Relaxed structures: HgZn2PSb

In HgZn2PSb, every Hg atom was replaced by Mg, Ge, Cd or Sn. Each began in the structure of HgZn2PSb, and the atoms and the lattice relaxed within its symmetry.

HgZn2PSb (P4mm), unstable to distortion according to a learned potential, relaxed in PBE (VASP):
{"group": "P4mm", "cell": {"a": 3.897, "c": 8.333}, "sites": [["Hg", "1b", 0.5, 0.5, 0.977], ["P", "1a", 0, 0, 0.7715], ["Sb", "1b", 0.5, 0.5, 0.3533], ["Zn", "2c", 0, 0.5, 0.5992]]}
